Relaxed point defects in ScTi2N2 (Immm)

Each is one defect in a periodic cell, named by the atoms that it adds and removes. Nearby atoms may have rearranged, and its site needn't be the most stable one. Unless it was free, the lattice is the bulk crystal's, which may come from another functional.

O in place of one N atom (N29OSc15Ti30), relaxed in r2SCAN:
75
Lattice="0 0 -9.604 -7.7768 -6.1895 4.802 -7.7768 6.1895 -4.802" pbc="T T T"
Ti -9.328 4.127 -12.591
Ti -6.221 4.097 -12.579
N -7.777 4.13 -11.213
Sc -6.221 0 -9.602
Sc -9.33 4.133 -9.607
Sc -6.221 4.139 -9.603
O -13.998 0 -8.034
N -10.892 0 -8.003
N -7.778 0 -7.992
N -4.665 0 -7.992
N -1.551 0 -8.003
N -7.778 4.126 -7.992
Ti -10.892 -2.063 -7.789
Ti -7.776 -2.064 -7.787
Ti -4.667 -2.064 -7.787
Ti -10.892 2.063 -7.789
Ti -7.776 2.064 -7.787
Ti -4.667 2.064 -7.787
Ti -12.433 0 -6.597
Ti -9.34 0 -6.624
Ti -6.221 0 -6.617
Ti -3.103 0 -6.624
Ti -0.01 0 -6.597
Ti -9.333 4.126 -6.622
Ti -6.221 4.128 -6.616
N -12.442 -2.06 -6.411
N -9.332 -2.064 -6.415
N -6.221 -2.064 -6.413
N -3.111 -2.064 -6.415
N -12.442 2.06 -6.411
N -9.332 2.064 -6.415
N -6.221 2.064 -6.413
N -3.111 2.064 -6.415
Sc -10.889 -2.056 -4.805
Sc -7.778 -2.064 -4.802
Sc -4.665 -2.064 -4.802
Sc -10.889 2.056 -4.805
Sc -7.778 2.064 -4.802
Sc -4.665 2.064 -4.802
N -12.442 -2.064 -3.19
N -9.334 -2.063 -3.191
N -6.221 -2.068 -3.191
N -3.109 -2.063 -3.191
N -12.442 2.064 -3.19
N -9.334 2.063 -3.191
N -6.221 2.068 -3.191
N -3.109 2.063 -3.191
Ti -9.328 -4.127 -2.987
Ti -6.221 -4.097 -2.975
Ti -15.549 0 -2.987
Ti -12.447 0 -2.987
Ti -9.33 0 -2.982
Ti -6.221 0 -2.984
Ti -3.113 0 -2.982
Ti -10.887 -2.063 -1.82
Ti -7.776 -2.063 -1.813
Ti -4.667 -2.063 -1.813
Ti -10.887 2.063 -1.82
Ti -7.776 2.063 -1.813
Ti -4.667 2.063 -1.813
N -7.777 -4.13 -1.609
N -13.998 0 -1.595
N -10.887 0 -1.612
N -7.777 0 -1.608
N -4.665 0 -1.608
N -1.556 0 -1.612
Sc -9.33 -4.133 -0.003
Sc -6.221 -4.139 0.001
Sc -12.429 0 -0.011
Sc -9.332 0 0
Sc -3.111 0 0
Sc -0.014 0 -0.011
N -7.778 -4.126 1.612
Ti -9.333 -4.126 2.982
Ti -6.221 -4.128 2.988

One N vacancy (N29Sc15Ti30), relaxed in r2SCAN:
74
Lattice="0 0 -9.604 -7.7768 -6.1895 4.802 -7.7768 6.1895 -4.802" pbc="T T T"
Ti -9.311 4.138 -12.6
Ti -6.221 4.093 -12.574
N -7.777 4.134 -11.216
Sc -6.221 0 -9.602
Sc -9.333 4.123 -9.61
Sc -6.221 4.14 -9.602
N -10.877 0 -8.012
N -7.777 0 -7.99
N -4.666 0 -7.99
N -1.566 0 -8.012
N -7.78 4.123 -7.988
Ti -10.908 -2.051 -7.798
Ti -7.772 -2.065 -7.786
Ti -4.671 -2.065 -7.786
Ti -10.908 2.051 -7.798
Ti -7.772 2.065 -7.786
Ti -4.671 2.065 -7.786
Ti -9.351 0 -6.633
Ti -6.221 0 -6.617
Ti -3.092 0 -6.633
Ti -9.338 4.125 -6.627
Ti -6.221 4.139 -6.597
Ti -12.385 0 -6.533
Ti -0.058 0 -6.533
N -12.442 -2.055 -6.414
N -9.329 -2.067 -6.425
N -6.221 -2.065 -6.413
N -3.114 -2.067 -6.425
N -12.442 2.055 -6.414
N -9.329 2.067 -6.425
N -6.221 2.065 -6.413
N -3.114 2.067 -6.425
Sc -10.887 -2.066 -4.808
Sc -7.778 -2.054 -4.804
Sc -4.665 -2.054 -4.804
Sc -10.887 2.066 -4.808
Sc -7.778 2.054 -4.804
Sc -4.665 2.054 -4.804
N -12.439 -2.066 -3.186
N -9.333 -2.062 -3.195
N -6.221 -2.073 -3.19
N -3.11 -2.062 -3.195
N -12.439 2.066 -3.186
N -9.333 2.062 -3.195
N -6.221 2.073 -3.19
N -3.11 2.062 -3.195
Ti -9.311 -4.138 -2.996
Ti -6.221 -4.093 -2.97
Ti -15.544 0 -2.999
Ti -12.453 0 -2.999
Ti -9.328 0 -2.985
Ti -6.221 0 -2.983
Ti -3.115 0 -2.985
Ti -10.882 -2.064 -1.825
Ti -7.774 -2.065 -1.816
Ti -4.668 -2.065 -1.816
Ti -10.882 2.064 -1.825
Ti -7.774 2.065 -1.816
Ti -4.668 2.065 -1.816
N -7.777 -4.134 -1.612
N -13.998 0 -1.581
N -10.876 0 -1.617
N -7.775 0 -1.609
N -4.668 0 -1.609
N -1.567 0 -1.617
Sc -9.333 -4.123 -0.006
Sc -6.221 -4.14 0.002
Sc -12.4 0 -0.028
Sc -9.325 0 -0.005
Sc -3.118 0 -0.005
Sc -0.043 0 -0.028
N -7.78 -4.123 1.616
Ti -9.338 -4.125 2.977
Ti -6.221 -4.139 3.007
